Relaxed crystal structures

Sc2CN (R-3m), relaxed in r2SCAN:
{"group": "R-3m", "cell": {"a": 3.207, "c": 16.391}, "sites": [["Sc", "6c", 0, 0, 0.2542], ["N", "3a", 0, 0, 0], ["C", "3b", 0, 0, 0.5]]}

Ti2NH (R-3m), relaxed in r2SCAN:
{"group": "R-3m", "cell": {"a": 2.997, "c": 14.538}, "sites": [["Ti", "6c", 0, 0, 0.2542], ["N", "3a", 0, 0, 0], ["H", "3b", 0, 0, 0.5]]}

Ti2CN (C2/m), relaxed in r2SCAN:
{"group": "C2/m", "cell": {"a": 10.051, "b": 3.031, "c": 5.248, "beta": 100}, "sites": [["Ti", "2b", 0, 0.5, 0], ["Ti", "2c", 0, 0, 0.5], ["Ti", "4i", 0.2489, 0, 0.2512], ["N", "4i", 0.1237, 0, 0.8769], ["C", "4i", 0.3743, 0, 0.6264]]}

Ti2CN (Pmmn), relaxed in r2SCAN:
{"group": "Pmmn", "origin": 2, "cell": {"a": 3.032, "b": 4.271, "c": 6.081}, "sites": [["Ti", "2b", 0.25, 0.75, 0.1295], ["Ti", "2b", 0.25, 0.75, 0.6234], ["N", "2a", 0.25, 0.25, 0.1222], ["C", "2a", 0.25, 0.25, 0.6275]]}
